Relaxed structures from a DFT study of the reaction GeH2(g) + Cl* → GeH2Cl* (insertion in a surface bond) at a surface Ge atom on Cl-covered Ge(111)

They can include metastable forms and reference structures, such as a clean host or a free molecule. Learned potentials proposed many of the starting structures, and made any amorphous part.

A slab (Cl9Ge73H11), relaxed in r2SCAN+rVV10 with the first 27 atoms held:
93
Lattice="12.0007 0 0 -6.0004 10.3929 0 0 0 30" pbc="T T F"
H 0 0 6
H 4 0 6
H 8.001 0 6
H -2 3.464 6
H 2 3.464 6
H 6 3.464 6
H -4 6.929 6
H 0 6.929 6
H 4 6.929 6
Ge 0 0 7.54
Ge 4 0 7.54
Ge 8.001 0 7.54
Ge -2 3.464 7.54
Ge 2 3.464 7.54
Ge 6 3.464 7.54
Ge -4 6.929 7.54
Ge 0 6.929 7.54
Ge 4 6.929 7.54
Ge 0 2.309 8.357
Ge 4 2.309 8.357
Ge 8.001 2.309 8.357
Ge -2 5.774 8.357
Ge 2 5.774 8.357
Ge 6 5.774 8.357
Ge -4 9.238 8.357
Ge 0 9.238 8.357
Ge 4 9.238 8.357
Ge 0.009 2.311 10.794
Ge 3.996 2.312 10.79
Ge 8.001 2.308 10.793
Ge -1.986 5.766 10.802
Ge 2.003 5.765 10.794
Ge 5.996 5.762 10.795
Ge -3.992 9.249 10.795
Ge 0.002 9.239 10.793
Ge 4 9.238 10.792
Ge 2.006 1.163 11.63
Ge 5.998 1.156 11.606
Ge 10.006 1.157 11.603
Ge 0.014 4.611 11.638
Ge 3.997 4.61 11.628
Ge 8.006 4.616 11.608
Ge -1.995 8.08 11.607
Ge 2.001 8.078 11.602
Ge 6.01 8.078 11.577
Ge 10.004 1.155 14.05
Ge 2.002 8.081 14.049
Ge 6.013 8.078 14.012
Ge 5.994 1.158 14.053
Ge 2.007 1.259 14.081
Ge 0.106 4.557 14.093
Ge 3.914 4.561 14.079
Ge 8.007 4.603 14.056
Ge -1.984 8.086 14.056
Ge 0.031 0 14.801
Ge -3.992 6.924 14.836
Ge 0.012 6.892 14.85
Ge 4.017 6.902 14.796
Ge 3.981 0.014 14.855
Ge 7.999 0.001 14.855
Ge -1.962 3.472 14.852
Ge 5.978 3.474 14.854
Ge 2.016 3.457 15.247
Ge 4.058 6.948 17.233
Ge 6.011 10.336 17.238
Ge 3.983 0.026 17.31
Ge 7.99 0.005 17.304
Ge 5.968 3.465 17.308
Ge 9.98 3.453 17.308
Ge -3.988 6.922 17.28
Ge -0.003 6.95 17.306
Ge 3.999 9.238 18.048
Ge -0.085 2.195 18.112
Ge 7.979 2.312 18.091
Ge -1.997 5.771 18.079
Ge 6.019 5.771 18.079
Ge 2.057 5.898 18.095
Ge -3.989 9.223 18.082
Ge -0.013 9.254 18.091
Ge 4.061 2.273 18.274
Ge 1.946 3.492 18.324
Cl 8.101 2.319 20.249
Cl 5.996 5.763 20.241
Cl -2.137 5.852 20.241
Cl 0.043 9.138 20.249
Cl -3.992 9.244 20.243
Cl 4.036 9.203 20.21
Cl -0.232 1.809 20.352
Cl 4.522 2.006 20.385
Cl 2.318 6.212 20.355
Ge 1.354 3.872 20.733
H 0.063 4.581 21.104
H 2.124 3.439 21.98

A slab (Cl9Ge73H11), relaxed in r2SCAN+rVV10 with the first 27 atoms held:
93
Lattice="12.0007 0 0 -6.0004 10.3929 0 0 0 30" pbc="T T F"
H 0 0 6
H 4 0 6
H 8.001 0 6
H -2 3.464 6
H 2 3.464 6
H 6 3.464 6
H -4 6.929 6
H 0 6.929 6
H 4 6.929 6
Ge 0 0 7.54
Ge 4 0 7.54
Ge 8.001 0 7.54
Ge -2 3.464 7.54
Ge 2 3.464 7.54
Ge 6 3.464 7.54
Ge -4 6.929 7.54
Ge 0 6.929 7.54
Ge 4 6.929 7.54
Ge 0 2.309 8.357
Ge 4 2.309 8.357
Ge 8.001 2.309 8.357
Ge -2 5.774 8.357
Ge 2 5.774 8.357
Ge 6 5.774 8.357
Ge -4 9.238 8.357
Ge 0 9.238 8.357
Ge 4 9.238 8.357
Ge 0.003 2.307 10.793
Ge 4.005 2.309 10.795
Ge 8.003 2.308 10.794
Ge -1.998 5.772 10.794
Ge 2.003 5.772 10.795
Ge 6.003 5.772 10.794
Ge -3.998 9.236 10.793
Ge 0.003 9.237 10.795
Ge 4.003 9.236 10.794
Ge 2.006 1.152 11.606
Ge 6.006 1.152 11.614
Ge 10.005 1.152 11.61
Ge 0.004 4.616 11.61
Ge 4.006 4.618 11.613
Ge 8.005 4.616 11.612
Ge -1.997 8.081 11.609
Ge 2.005 8.081 11.611
Ge 6.004 8.08 11.61
Ge 2.013 1.153 14.05
Ge 6.011 1.152 14.061
Ge 10.01 1.151 14.056
Ge 0.007 4.613 14.055
Ge 4.011 4.62 14.061
Ge 8.008 4.615 14.058
Ge -1.996 8.08 14.054
Ge 2.005 8.078 14.057
Ge 6.008 8.081 14.057
Ge 0.015 -0.001 14.87
Ge -1.992 3.458 14.879
Ge 2.011 3.46 14.873
Ge 6.011 3.461 14.885
Ge -3.993 6.924 14.879
Ge 0.005 6.922 14.872
Ge 4.009 6.931 14.884
Ge -1.989 10.388 14.875
Ge 2.014 10.385 14.882
Ge 2.007 3.445 17.32
Ge -1.992 3.455 17.33
Ge 6.009 3.456 17.338
Ge -3.994 6.919 17.33
Ge 0.003 6.916 17.318
Ge 3.999 6.906 17.338
Ge -1.998 10.386 17.325
Ge 1.996 10.388 17.335
Ge 6.005 10.382 17.318
Ge 0.008 2.297 18.107
Ge 4.009 2.299 18.109
Ge 8.011 2.302 18.117
Ge -1.992 5.764 18.107
Ge 1.996 5.75 18.096
Ge 6.009 5.766 18.116
Ge -3.993 9.228 18.107
Ge 0 9.223 18.099
Ge 4.005 9.226 18.095
Cl 2.023 5.815 20.245
Cl 0.043 2.336 20.259
Cl 4.017 2.302 20.262
Cl 8.034 2.27 20.268
Cl -1.983 5.767 20.26
Cl 5.999 5.793 20.269
Cl -3.951 9.234 20.259
Cl 0.054 9.221 20.251
Cl 4.293 9.421 20.273
Ge 2.928 8.632 22.428
H 2.633 10.185 22.549
H 4.416 8.824 22.946

A slab (Cl9Ge73H11), relaxed in r2SCAN+rVV10 with the first 27 atoms held:
93
Lattice="12.0007 0 0 -6.0004 10.3929 0 0 0 30" pbc="T T F"
H 0 0 6
H 4 0 6
H 8.001 0 6
H -2 3.464 6
H 2 3.464 6
H 6 3.464 6
H -4 6.929 6
H 0 6.929 6
H 4 6.929 6
Ge 0 0 7.54
Ge 4 0 7.54
Ge 8.001 0 7.54
Ge -2 3.464 7.54
Ge 2 3.464 7.54
Ge 6 3.464 7.54
Ge -4 6.929 7.54
Ge 0 6.929 7.54
Ge 4 6.929 7.54
Ge 0 2.309 8.357
Ge 4 2.309 8.357
Ge 8.001 2.309 8.357
Ge -2 5.774 8.357
Ge 2 5.774 8.357
Ge 6 5.774 8.357
Ge -4 9.238 8.357
Ge 0 9.238 8.357
Ge 4 9.238 8.357
Ge 0.003 2.309 10.794
Ge 4.003 2.308 10.794
Ge 8.004 2.308 10.793
Ge -1.997 5.773 10.793
Ge 2.003 5.773 10.794
Ge 6.003 5.773 10.794
Ge -3.997 9.237 10.794
Ge 0.003 9.236 10.794
Ge 4.003 9.236 10.794
Ge 2.005 1.153 11.611
Ge 6.005 1.152 11.609
Ge 10.006 1.152 11.61
Ge 0.005 4.617 11.611
Ge 4.005 4.617 11.61
Ge 8.006 4.617 11.608
Ge -1.996 8.081 11.609
Ge 2.005 8.081 11.611
Ge 6.005 8.081 11.611
Ge 6.008 1.149 14.054
Ge 2.006 1.156 14.058
Ge 10.008 1.151 14.055
Ge 0.007 4.618 14.058
Ge 4.009 4.617 14.056
Ge 8.009 4.616 14.052
Ge -1.994 8.08 14.055
Ge 2.006 8.078 14.058
Ge 6.006 8.08 14.057
Ge -1.991 3.46 14.875
Ge 2.01 3.468 14.882
Ge 6.012 3.458 14.87
Ge -3.992 6.924 14.875
Ge 0.008 6.926 14.882
Ge 4.006 6.923 14.881
Ge -5.991 10.389 14.876
Ge -1.993 10.389 14.873
Ge 2.01 10.387 14.876
Ge 2.013 3.447 17.337
Ge -1.989 3.456 17.324
Ge 6.014 3.454 17.317
Ge -3.985 6.919 17.325
Ge 0.027 6.911 17.335
Ge 4.005 6.912 17.334
Ge -5.99 10.379 17.326
Ge -1.987 10.377 17.321
Ge 2.012 10.384 17.326
Ge 0.009 2.295 18.101
Ge 4.019 2.292 18.094
Ge 8.013 2.3 18.101
Ge 2.019 5.749 18.144
Ge -1.983 5.764 18.103
Ge 6.015 5.763 18.095
Ge -3.987 9.227 18.104
Ge 0.014 9.226 18.102
Ge 4.011 9.224 18.104
Cl 3.991 2.356 20.247
Cl 5.977 5.755 20.25
Cl 0.032 2.331 20.256
Cl 8.012 2.306 20.256
Cl -1.999 5.762 20.259
Cl -3.985 9.232 20.258
Cl 4.014 9.231 20.26
Cl -0.003 9.264 20.257
Cl 1.851 6 20.427
H 1.952 3.574 22.298
H 3.967 4.782 22.305
Ge 2.443 5.04 22.567

A slab (Cl9Ge73H11), relaxed in r2SCAN+rVV10 with the first 27 atoms held:
93
Lattice="12.0007 0 0 -6.0004 10.3929 0 0 0 30" pbc="T T F"
H 0 0 6
H 4 0 6
H 8.001 0 6
H -2 3.464 6
H 2 3.464 6
H 6 3.464 6
H -4 6.929 6
H 0 6.929 6
H 4 6.929 6
Ge 0 0 7.54
Ge 4 0 7.54
Ge 8.001 0 7.54
Ge -2 3.464 7.54
Ge 2 3.464 7.54
Ge 6 3.464 7.54
Ge -4 6.929 7.54
Ge 0 6.929 7.54
Ge 4 6.929 7.54
Ge 0 2.309 8.357
Ge 4 2.309 8.357
Ge 8.001 2.309 8.357
Ge -2 5.774 8.357
Ge 2 5.774 8.357
Ge 6 5.774 8.357
Ge -4 9.238 8.357
Ge 0 9.238 8.357
Ge 4 9.238 8.357
Ge 0.009 2.309 10.792
Ge 3.996 2.31 10.791
Ge 8.002 2.305 10.795
Ge -1.991 5.765 10.799
Ge 2.003 5.766 10.791
Ge 5.998 5.765 10.798
Ge -0.001 9.236 10.793
Ge 4.005 9.236 10.792
Ge -3.997 9.257 10.798
Ge 2.005 1.172 11.646
Ge 5.999 1.152 11.605
Ge 10.009 1.152 11.605
Ge 0.012 4.61 11.622
Ge 3.998 4.61 11.621
Ge 8.005 4.615 11.612
Ge -2.006 8.079 11.6
Ge 2.004 8.08 11.596
Ge 6.015 8.079 11.595
Ge -2.004 8.085 14.047
Ge 2.006 8.081 14.039
Ge 6.023 8.084 14.039
Ge 5.997 1.147 14.052
Ge 10.011 1.146 14.051
Ge 2.004 1.282 14.106
Ge 0.105 4.555 14.069
Ge 3.909 4.559 14.067
Ge 8.007 4.596 14.063
Ge 0.037 0.009 14.838
Ge 3.975 0.011 14.846
Ge -1.955 3.464 14.841
Ge 5.971 3.466 14.842
Ge 0.002 6.893 14.796
Ge 4.019 6.896 14.788
Ge 8.01 6.909 14.874
Ge 2.005 10.389 14.861
Ge 2.01 3.498 15.268
Ge -0.014 6.919 17.238
Ge 4.037 6.914 17.227
Ge -1.976 3.436 17.291
Ge 5.983 3.436 17.292
Ge 8.01 6.897 17.338
Ge -5.974 10.365 17.283
Ge -2.01 10.373 17.295
Ge 2.009 10.385 17.314
Ge 2.014 5.8 18.004
Ge 8.006 2.308 18.082
Ge -1.972 5.736 18.079
Ge 5.995 5.736 18.079
Ge -3.991 9.208 18.1
Ge 0.008 9.216 18.067
Ge 4.011 9.211 18.059
Ge -0.085 2.207 18.258
Ge 4.097 2.216 18.275
Ge 1.999 3.436 18.57
Cl 8.024 2.379 20.24
Cl -1.844 5.695 20.246
Cl 5.873 5.69 20.245
Cl 0.027 9.086 20.226
Cl 4.003 9.084 20.219
Cl -3.987 9.243 20.264
Cl -0.532 1.793 20.361
Cl 4.58 1.834 20.371
Cl 2.06 6.326 20.383
Ge 1.93 4.099 20.973
H 0.632 4.147 21.763
H 3.142 4.004 21.889

A slab (Cl9Ge73H11), relaxed in r2SCAN+rVV10 with the first 27 atoms held:
93
Lattice="12.0007 0 0 -6.0004 10.3929 0 0 0 30" pbc="T T F"
H 0 0 6
H 4 0 6
H 8.001 0 6
H -2 3.464 6
H 2 3.464 6
H 6 3.464 6
H -4 6.929 6
H 0 6.929 6
H 4 6.929 6
Ge 0 0 7.54
Ge 4 0 7.54
Ge 8.001 0 7.54
Ge -2 3.464 7.54
Ge 2 3.464 7.54
Ge 6 3.464 7.54
Ge -4 6.929 7.54
Ge 0 6.929 7.54
Ge 4 6.929 7.54
Ge 0 2.309 8.357
Ge 4 2.309 8.357
Ge 8.001 2.309 8.357
Ge -2 5.774 8.357
Ge 2 5.774 8.357
Ge 6 5.774 8.357
Ge -4 9.238 8.357
Ge 0 9.238 8.357
Ge 4 9.238 8.357
Ge 0.003 2.307 10.795
Ge 4.003 2.308 10.794
Ge 8.003 2.307 10.794
Ge -1.998 5.772 10.795
Ge 2.003 5.772 10.794
Ge 6.003 5.772 10.793
Ge -3.996 9.237 10.795
Ge 0.003 9.237 10.794
Ge 4.003 9.236 10.793
Ge 2.006 1.153 11.613
Ge 6.005 1.152 11.612
Ge 10.005 1.151 11.61
Ge 0.005 4.616 11.611
Ge 4.004 4.616 11.61
Ge 8.004 4.616 11.609
Ge -1.994 8.081 11.614
Ge 2.004 8.081 11.61
Ge 6.006 8.081 11.606
Ge 6.014 8.082 14.05
Ge 10.007 1.149 14.055
Ge 2.011 1.155 14.061
Ge 6.008 1.151 14.058
Ge 0.005 4.614 14.057
Ge 4.008 4.617 14.056
Ge 8.005 4.616 14.054
Ge -1.989 8.081 14.061
Ge 2.009 8.08 14.056
Ge -1.996 3.458 14.872
Ge 2.009 3.467 14.883
Ge 6.008 3.459 14.879
Ge -3.99 6.924 14.876
Ge 0.014 6.921 14.881
Ge 4.016 6.928 14.87
Ge -5.989 10.389 14.873
Ge -1.99 10.389 14.885
Ge 2.009 10.387 14.879
Ge 1.999 3.441 17.337
Ge 6.006 3.455 17.33
Ge 10.004 3.452 17.318
Ge -0.004 6.924 17.335
Ge 4.005 6.917 17.318
Ge 8.003 6.921 17.325
Ge -1.992 10.385 17.337
Ge 2.007 10.383 17.33
Ge 6.006 10.374 17.321
Ge -0.004 2.287 18.097
Ge 4.009 2.301 18.116
Ge 8.008 2.299 18.106
Ge -2 5.759 18.099
Ge 2.004 5.762 18.093
Ge 6.007 5.764 18.106
Ge -3.992 9.228 18.109
Ge 0.011 9.23 18.117
Ge 4.008 9.226 18.107
Cl 0.024 2.355 20.245
Cl 3.999 2.328 20.269
Cl 8.018 2.303 20.259
Cl -1.947 5.758 20.252
Cl 6.047 5.769 20.259
Cl 2.286 5.959 20.271
Cl -3.984 9.231 20.262
Cl 0.032 9.199 20.268
Cl 4.042 9.264 20.259
Ge 0.928 5.161 22.435
H 0.542 6.696 22.517
H 2.399 5.454 22.958

A slab (Cl9Ge73H11), relaxed in r2SCAN+rVV10 with the first 27 atoms held:
93
Lattice="12.0007 0 0 -6.0004 10.3929 0 0 0 30" pbc="T T F"
H 0 0 6
H 4 0 6
H 8.001 0 6
H -2 3.464 6
H 2 3.464 6
H 6 3.464 6
H -4 6.929 6
H 0 6.929 6
H 4 6.929 6
Ge 0 0 7.54
Ge 4 0 7.54
Ge 8.001 0 7.54
Ge -2 3.464 7.54
Ge 2 3.464 7.54
Ge 6 3.464 7.54
Ge -4 6.929 7.54
Ge 0 6.929 7.54
Ge 4 6.929 7.54
Ge 0 2.309 8.357
Ge 4 2.309 8.357
Ge 8.001 2.309 8.357
Ge -2 5.774 8.357
Ge 2 5.774 8.357
Ge 6 5.774 8.357
Ge -4 9.238 8.357
Ge 0 9.238 8.357
Ge 4 9.238 8.357
Ge 0.004 2.308 10.793
Ge 4.004 2.308 10.793
Ge 8.004 2.308 10.793
Ge -1.996 5.772 10.794
Ge 2.004 5.772 10.794
Ge 6.003 5.772 10.794
Ge -3.997 9.235 10.794
Ge 0.004 9.236 10.794
Ge 4.004 9.236 10.794
Ge 2.006 1.151 11.608
Ge 6.005 1.152 11.608
Ge 10.007 1.152 11.609
Ge 0.006 4.616 11.611
Ge 4.005 4.616 11.611
Ge 8.006 4.617 11.61
Ge -1.995 8.08 11.611
Ge 2.006 8.08 11.611
Ge 6.005 8.079 11.612
Ge 2.009 1.147 14.054
Ge 6.008 1.151 14.053
Ge 10.011 1.151 14.054
Ge 0.01 4.613 14.058
Ge 4.006 4.612 14.058
Ge 8.009 4.615 14.056
Ge -1.99 8.077 14.057
Ge 2.007 8.079 14.057
Ge 6.005 8.074 14.059
Ge -1.989 3.459 14.877
Ge 2.009 3.455 14.882
Ge 6.01 3.459 14.875
Ge -3.99 6.923 14.878
Ge 0.013 6.92 14.881
Ge 4.003 6.917 14.883
Ge -5.99 10.384 14.872
Ge -1.989 10.386 14.874
Ge 2.01 10.39 14.871
Ge 0.022 0.001 17.32
Ge 4.013 -0.001 17.324
Ge -1.985 3.46 17.327
Ge 2.015 3.479 17.335
Ge 6.015 3.46 17.324
Ge -3.981 6.925 17.328
Ge 0.024 6.923 17.334
Ge 4.021 6.931 17.338
Ge 2.015 10.391 17.317
Ge 0.019 2.307 18.102
Ge 4.014 2.308 18.103
Ge 8.016 2.304 18.102
Ge -1.979 5.769 18.106
Ge 2.026 5.782 18.144
Ge 6.021 5.768 18.103
Ge -3.983 9.234 18.104
Ge 0.017 9.235 18.094
Ge 4.021 9.244 18.093
Cl 0.046 9.199 20.249
Cl 3.985 9.182 20.246
Cl -0.002 2.262 20.257
Cl 4.03 2.285 20.258
Cl 8.016 2.294 20.257
Cl -1.979 5.761 20.262
Cl 5.985 5.764 20.258
Cl -3.984 9.225 20.259
Cl 1.9 5.491 20.424
H 3.94 6.78 22.308
H 1.894 7.932 22.301
Ge 2.422 6.48 22.569
